Relaxed structures: Pnma PtSi(100) on Pm-3m Ti3AlC(100)

5 cells of PtSi(100) on 6 of Ti3AlC(100), with [001] along [011]; the film is strained by −0.8% and −2.0% in the plane and +1.7% along its normal. The learned potential PET-MAD placed the film on the substrate, for up to three pairs of terminations. DFT then relaxed up to 6 Å on each side of the interface, with the rest of the substrate held and the rest of the film rigid, and the same atoms of each slab alone.

The interface (18 Al, 18 C, 50 Pt, 50 Si and 54 Ti atoms), relaxed in r2SCAN+rVV10:
190
Lattice="4.163 4.163 0 -12.4889 12.4889 0 0 0 38.4" pbc="T T F"
Ti -2.082 2.083 6.52
Ti 2.081 2.083 6.52
Ti -6.245 6.246 6.52
Ti -2.082 6.246 6.52
Ti -10.408 10.409 6.52
Ti -6.245 10.409 6.52
Al 0.003 0.002 6.603
Al -4.16 4.165 6.603
Al 0.003 4.165 6.603
Al -8.323 8.328 6.603
Al -4.16 8.328 6.603
Al -8.323 12.491 6.603
C -2.081 2.081 8.534
Ti 0 2.081 8.543
C 2.082 2.081 8.534
Ti -2.078 4.162 8.545
Ti 2.085 4.162 8.545
C -6.244 6.244 8.534
Ti -4.163 6.244 8.543
C -2.081 6.244 8.534
Ti 0 6.244 8.543
Ti -6.241 8.325 8.545
Ti -2.078 8.325 8.545
C -10.407 10.407 8.534
Ti -8.326 10.407 8.543
C -6.244 10.407 8.534
Ti -4.163 10.407 8.543
Ti -10.404 12.488 8.545
Ti -6.241 12.488 8.545
Ti -8.326 14.57 8.543
Al 0.001 0.003 10.617
Ti -2.079 2.082 10.609
Ti 2.085 2.082 10.609
Al -4.162 4.166 10.617
Al 0.001 4.166 10.617
Ti -6.241 6.245 10.609
Ti -2.079 6.245 10.609
Al -8.325 8.329 10.617
Al -4.162 8.329 10.617
Ti -10.404 10.408 10.609
Ti -6.241 10.408 10.609
Al -8.325 12.492 10.617
Ti 0 6.139 12.638
C -2.08 2.081 12.683
Ti 0.002 2.161 12.659
Ti -2.16 4.165 12.685
Ti 2.161 4.152 12.672
C -6.243 6.254 12.723
C -2.088 6.252 12.676
Ti -4.165 6.377 12.679
Ti -6.343 8.332 12.707
Ti -1.99 8.339 12.677
Ti -4.155 10.299 12.703
C -10.398 10.404 12.736
C -6.237 10.416 12.697
Ti -8.32 10.529 12.7
Ti -10.5 12.486 12.664
Ti -6.133 12.493 12.736
Ti -8.314 14.464 12.689
C -10.397 14.565 12.687
Al -4.166 4.188 14.636
Al -0.016 0.018 14.722
Al 0 4.152 14.735
Ti 2.037 6.202 14.748
Ti -2.021 6.279 14.735
Ti -10.426 14.499 14.749
Ti -6.236 6.245 14.845
Al -8.309 8.346 14.767
Al -4.164 8.336 14.808
Ti -6.224 10.395 14.788
Al -8.272 12.482 14.78
Ti -10.433 10.541 14.867
C 1.962 1.977 16.764
Ti -2.434 4.156 16.764
C -1.987 6.215 16.758
C 2.06 6.247 16.787
C -6.247 10.479 16.84
Ti 2.354 4.062 16.873
C -6.156 6.163 16.931
Ti -5.982 12.556 16.911
C -6.387 14.646 16.933
Ti -0.089 2.461 16.985
Ti -1.489 8.224 17.018
Ti -6.466 8.375 16.999
Ti -3.996 6.639 17.101
Ti 0.029 5.699 17.165
Ti -4.185 10.125 17.204
Ti -8.296 10.853 17.192
Ti -8.555 14.04 17.157
Ti -11.139 12.571 17.268
Si -4.231 12.396 18.701
Si 0.554 7.565 18.812
Si -1.865 10.129 18.765
Si -6.531 14.711 18.774
Si 3.253 5.022 18.892
Pt -9.302 12.354 19.54
Pt -1.86 4.835 19.598
Pt -4.401 7.436 19.625
Pt -8.786 15.235 19.567
Pt 0.639 2.428 19.726
Pt 0.976 5.288 19.666
Pt -1.594 7.944 19.72
Pt -6.843 9.79 19.67
Pt -6.416 12.621 19.744
Pt -3.968 10.261 19.858
Si -1.555 2.736 20.623
Si -3.991 5.287 20.636
Si -11.426 12.743 20.624
Si -6.521 7.723 20.748
Si -8.956 10.186 20.668
Si -0.7 6.057 21.412
Si -8.176 13.536 21.408
Si 1.866 3.571 21.459
Si -5.706 11.019 21.528
Si -3.206 8.538 21.553
Pt -8.438 15.737 22.442
Pt -2.273 4.459 22.523
Pt 1.524 5.762 22.488
Pt -4.787 6.95 22.535
Pt -0.97 8.244 22.496
Pt -9.765 11.956 22.475
Pt -5.999 13.263 22.508
Pt 0.246 1.962 22.57
Pt -7.299 9.454 22.569
Pt -3.494 10.75 22.579
Si -0.087 4.155 23.491
Si -2.58 6.633 23.51
Si -5.115 9.124 23.542
Si -7.607 11.655 23.517
Si -10.052 14.141 23.486
Si 3.234 4.966 24.339
Si 0.736 7.464 24.339
Si -1.762 9.962 24.339
Si -4.26 12.459 24.339
Si -6.758 14.957 24.339
Pt 1.033 5.271 25.312
Pt -1.465 7.769 25.312
Pt -3.963 10.266 25.312
Pt -6.46 12.764 25.312
Pt -8.958 15.262 25.312
Pt 0.682 2.418 25.379
Pt -1.816 4.915 25.379
Pt -4.314 7.413 25.379
Pt -6.812 9.911 25.379
Pt -9.309 12.409 25.379
Si -1.52 2.722 26.349
Si -4.018 5.22 26.349
Si -6.516 7.717 26.349
Si -9.014 10.215 26.349
Si -11.511 12.713 26.349
Si 1.776 3.529 27.233
Si -0.722 6.026 27.233
Si -3.22 8.524 27.233
Si -5.718 11.022 27.233
Si -8.215 13.52 27.233
Pt 1.482 5.737 28.125
Pt -1.015 8.235 28.125
Pt -3.513 10.732 28.125
Pt -6.011 13.23 28.125
Pt -8.509 15.728 28.125
Pt 0.169 1.927 28.211
Pt -2.329 4.424 28.211
Pt -4.826 6.922 28.211
Pt -7.324 9.42 28.211
Pt -9.822 11.918 28.211
Si -0.12 4.133 29.269
Si -2.618 6.631 29.269
Si -5.116 9.129 29.269
Si -7.614 11.626 29.269
Si -10.112 14.124 29.269
Si 3.243 4.995 30.114
Si 0.745 7.493 30.114
Si -1.753 9.991 30.114
Si -4.25 12.489 30.114
Si -6.748 14.986 30.114
Pt 1.088 5.34 30.979
Pt -1.409 7.837 30.979
Pt -3.907 10.335 30.979
Pt -6.405 12.833 30.979
Pt -8.903 15.331 30.979
Pt 0.658 2.416 31.098
Pt -1.84 4.914 31.098
Pt -4.338 7.412 31.098
Pt -6.835 9.909 31.098
Pt -9.333 12.407 31.098
Si -1.521 2.732 31.941
Si -4.019 5.23 31.941
Si -6.517 7.727 31.941
Si -9.014 10.225 31.941
Si -11.512 12.723 31.941

The strained slab of Pnma PtSi(100) alone (50 Pt and 50 Si atoms), relaxed in r2SCAN+rVV10:
100
Lattice="4.163 4.163 0 -12.4889 12.4889 0 0 0 26.88" pbc="T T F"
Si 3.231 4.969 6.812
Si 0.733 7.466 6.812
Si -1.765 9.964 6.812
Si -4.263 12.462 6.812
Si -6.761 14.96 6.812
Pt 1.034 5.27 7.667
Pt -1.464 7.768 7.667
Pt -3.962 10.266 7.667
Pt -6.46 12.763 7.667
Pt -8.958 15.261 7.667
Pt 0.604 2.341 7.855
Pt -1.894 4.839 7.855
Pt -4.392 7.337 7.855
Pt -6.89 9.835 7.855
Pt -9.388 12.332 7.855
Si -1.551 2.684 8.673
Si -4.049 5.182 8.673
Si -6.547 7.68 8.673
Si -9.044 10.178 8.673
Si -11.542 12.675 8.673
Si 1.867 3.6 9.497
Si -0.631 6.098 9.497
Si -3.129 8.596 9.497
Si -5.627 11.094 9.497
Si -8.124 13.591 9.497
Pt 1.581 5.811 10.592
Pt -0.917 8.308 10.592
Pt -3.415 10.806 10.592
Pt -5.912 13.304 10.592
Pt -8.41 15.802 10.592
Pt 0.266 1.997 10.69
Pt -2.232 4.495 10.69
Pt -4.73 6.993 10.69
Pt -7.228 9.491 10.69
Pt -9.726 11.988 10.69
Si -0.032 4.199 11.549
Si -2.529 6.696 11.549
Si -5.027 9.194 11.549
Si -7.525 11.692 11.549
Si -10.023 14.19 11.549
Si 3.258 4.985 12.433
Si 0.76 7.483 12.433
Si -1.738 9.981 12.433
Si -4.235 12.478 12.433
Si -6.733 14.976 12.433
Pt 1.057 5.29 13.406
Pt -1.44 7.788 13.406
Pt -3.938 10.285 13.406
Pt -6.436 12.783 13.406
Pt -8.934 15.281 13.406
Pt 0.706 2.437 13.473
Pt -1.792 4.934 13.473
Pt -4.29 7.432 13.473
Pt -6.787 9.93 13.473
Pt -9.285 12.428 13.473
Si -1.496 2.741 14.443
Si -3.994 5.238 14.443
Si -6.492 7.736 14.443
Si -8.989 10.234 14.443
Si -11.487 12.732 14.443
Si 1.8 3.547 15.327
Si -0.698 6.045 15.327
Si -3.195 8.543 15.327
Si -5.693 11.041 15.327
Si -8.191 13.539 15.327
Pt 1.507 5.756 16.219
Pt -0.991 8.253 16.219
Pt -3.489 10.751 16.219
Pt -5.987 13.249 16.219
Pt -8.485 15.747 16.219
Pt 0.194 1.945 16.305
Pt -2.304 4.443 16.305
Pt -4.802 6.941 16.305
Pt -7.3 9.439 16.305
Pt -9.798 11.937 16.305
Si -0.096 4.152 17.363
Si -2.594 6.65 17.363
Si -5.092 9.148 17.363
Si -7.589 11.645 17.363
Si -10.087 14.143 17.363
Si 3.267 5.014 18.208
Si 0.769 7.512 18.208
Si -1.728 10.01 18.208
Si -4.226 12.508 18.208
Si -6.724 15.005 18.208
Pt 1.113 5.359 19.073
Pt -1.385 7.856 19.073
Pt -3.883 10.354 19.073
Pt -6.381 12.852 19.073
Pt -8.879 15.35 19.073
Pt 0.682 2.435 19.192
Pt -1.815 4.933 19.192
Pt -4.313 7.431 19.192
Pt -6.811 9.928 19.192
Pt -9.309 12.426 19.192
Si -1.497 2.751 20.035
Si -3.995 5.248 20.035
Si -6.492 7.746 20.035
Si -8.99 10.244 20.035
Si -11.488 12.742 20.035

The interface (18 Al, 18 C, 50 Pt, 50 Si and 54 Ti atoms), relaxed in r2SCAN+rVV10:
190
Lattice="4.163 4.163 0 -12.4889 12.4889 0 0 0 38.4" pbc="T T F"
C 2.081 2.08 6.638
C -2.082 6.243 6.638
C 2.081 6.243 6.638
C -6.245 10.406 6.638
C -2.082 10.406 6.638
C -6.245 14.569 6.638
Ti -0.001 2.081 6.925
Ti -2.083 4.161 6.925
Ti 2.08 4.161 6.925
Ti -4.163 6.244 6.925
Ti -0.001 6.244 6.925
Ti -6.246 8.324 6.925
Ti -2.083 8.324 6.925
Ti -8.326 10.407 6.925
Ti -4.163 10.407 6.925
Ti -10.409 12.487 6.925
Ti -6.246 12.487 6.925
Ti -8.326 14.57 6.925
Al -0.001 0.001 8.824
Al -4.164 4.164 8.824
Al -0.002 4.164 8.824
Al -8.327 8.327 8.824
Al -4.164 8.327 8.824
Al -8.327 12.49 8.824
Ti 2.08 2.081 8.854
Ti -2.083 6.244 8.854
Ti 2.08 6.244 8.854
Ti -6.246 10.407 8.854
Ti -2.083 10.407 8.854
Ti -6.246 14.57 8.854
Ti -0.004 2.078 10.92
C 2.078 2.08 10.91
Ti -2.08 4.162 10.921
Ti 2.083 4.162 10.921
Ti -4.167 6.241 10.92
C -2.085 6.243 10.91
Ti -0.004 6.241 10.92
C 2.078 6.243 10.91
Ti -6.243 8.325 10.921
Ti -2.08 8.325 10.921
Ti -8.33 10.404 10.92
C -6.248 10.406 10.91
Ti -4.167 10.404 10.92
C -2.085 10.406 10.91
Ti -10.406 12.488 10.921
Ti -6.243 12.488 10.921
Ti -8.33 14.567 10.92
C -6.248 14.569 10.91
Ti -2.088 6.236 12.945
Al -0.003 8.322 12.919
Al 0.013 4.143 12.953
Ti 2.106 6.204 12.977
Al -4.182 8.339 12.954
Ti -10.4 10.413 13.032
Ti -6.241 10.431 13.02
Ti -2.122 10.43 12.979
Al -8.307 12.506 13.021
Al -4.173 12.491 12.999
Ti -10.383 14.571 13.019
Al -8.322 16.641 12.998
Ti -2.096 4.162 14.911
Ti -4.163 6.229 14.91
Ti -0.011 6.249 14.928
Ti -2.076 8.315 14.929
C -2.082 6.244 15.01
Ti -0.02 2.085 15.072
C 2.08 2.112 15.108
Ti 2.034 4.189 15.124
C 2.061 6.255 15.057
Ti -6.239 8.306 15.073
C -10.395 10.42 15.137
Ti -8.299 10.416 15.116
C -6.213 10.406 15.109
Ti -4.135 10.361 15.135
C -2.07 10.387 15.061
Ti -10.398 12.516 15.113
Ti -6.185 12.501 15.243
Ti -8.314 14.63 15.236
Al -0.059 8.265 16.806
Al -0.161 4.291 16.882
Al -4.032 8.165 16.881
Al -8.307 12.512 16.965
Al -0.032 0.12 17.065
Ti -2.117 2.371 17.113
Ti -2.262 6.061 17.089
Ti -5.947 6.21 17.119
Al -8.205 8.294 17.07
Ti 1.803 2.042 17.194
Ti -6.286 10.131 17.195
Ti -10.199 10.618 17.257
Si -6.189 12.31 18.427
Si -8.509 14.632 18.43
Si 1.58 4.474 18.603
Si -3.86 9.922 18.588
Si -1.1 7.243 18.831
Pt -3.65 4.687 19.401
Pt -0.739 4.926 19.397
Pt -3.418 7.602 19.389
Pt -8.692 9.565 19.467
Pt -11.255 12.129 19.468
Pt -8.36 12.461 19.504
Pt -1.172 2.039 19.606
Pt -6.298 7.166 19.605
Pt 1.798 2.438 19.764
Pt -5.891 10.129 19.764
Si 0.826 6.629 20.447
Si -1.708 9.163 20.447
Si -6.7 14.12 20.461
Si 3.328 4.095 20.658
Si -4.239 11.66 20.659
Si -0.014 3.294 21.332
Si -2.543 5.781 21.263
Si -5.036 8.318 21.332
Si -7.602 10.777 21.376
Si -10.042 13.218 21.378
Pt -4.132 4.195 22.349
Pt -0.35 5.503 22.281
Pt -2.824 7.973 22.276
Pt -7.838 12.981 22.321
Pt -1.637 1.704 22.442
Pt -6.624 6.689 22.442
Pt -9.157 9.184 22.4
Pt -11.634 11.662 22.4
Pt 2.153 2.978 22.468
Pt -5.354 10.484 22.469
Si 0.53 1.357 23.404
Si -1.954 3.916 23.356
Si -4.412 6.375 23.354
Si -6.974 8.858 23.405
Si -9.443 11.377 23.396
Si 1.372 4.703 24.21
Si -1.126 7.2 24.21
Si -3.624 9.698 24.21
Si -6.122 12.196 24.21
Si -8.62 14.694 24.21
Pt 1.669 2.51 25.183
Pt -0.829 5.007 25.183
Pt -3.327 7.505 25.183
Pt -5.825 10.003 25.183
Pt -8.322 12.501 25.183
Pt -1.18 2.154 25.25
Pt -3.678 4.652 25.25
Pt -6.176 7.15 25.25
Pt -8.674 9.648 25.25
Pt -11.172 12.145 25.25
Si 3.278 4.123 26.22
Si 0.78 6.621 26.22
Si -1.717 9.119 26.22
Si -4.215 11.617 26.22
Si -6.713 14.115 26.22
Si -0.086 3.265 27.104
Si -2.584 5.763 27.104
Si -5.082 8.261 27.104
Si -7.58 10.758 27.104
Si -10.077 13.256 27.104
Pt 2.118 2.975 27.997
Pt -0.38 5.473 27.997
Pt -2.878 7.971 27.997
Pt -5.375 10.469 27.997
Pt -7.873 12.967 27.997
Pt 2.47 5.826 28.083
Pt -0.028 8.324 28.083
Pt -2.526 10.822 28.083
Pt -5.023 13.319 28.083
Pt -7.521 15.817 28.083
Si 0.515 1.372 29.14
Si -1.983 3.87 29.14
Si -4.48 6.367 29.14
Si -6.978 8.865 29.14
Si -9.476 11.363 29.14
Si 1.381 4.732 29.985
Si -1.117 7.23 29.985
Si -3.615 9.727 29.985
Si -6.113 12.225 29.985
Si -8.61 14.723 29.985
Pt 1.724 2.578 30.85
Pt -0.774 5.076 30.85
Pt -3.272 7.574 30.85
Pt -5.769 10.072 30.85
Pt -8.267 12.569 30.85
Pt -1.204 2.153 30.969
Pt -3.702 4.65 30.969
Pt -6.2 7.148 30.969
Pt -8.697 9.646 30.969
Pt -11.195 12.144 30.969
Si 3.278 4.134 31.812
Si 0.78 6.631 31.812
Si -1.718 9.129 31.812
Si -4.216 11.627 31.812
Si -6.714 14.125 31.812
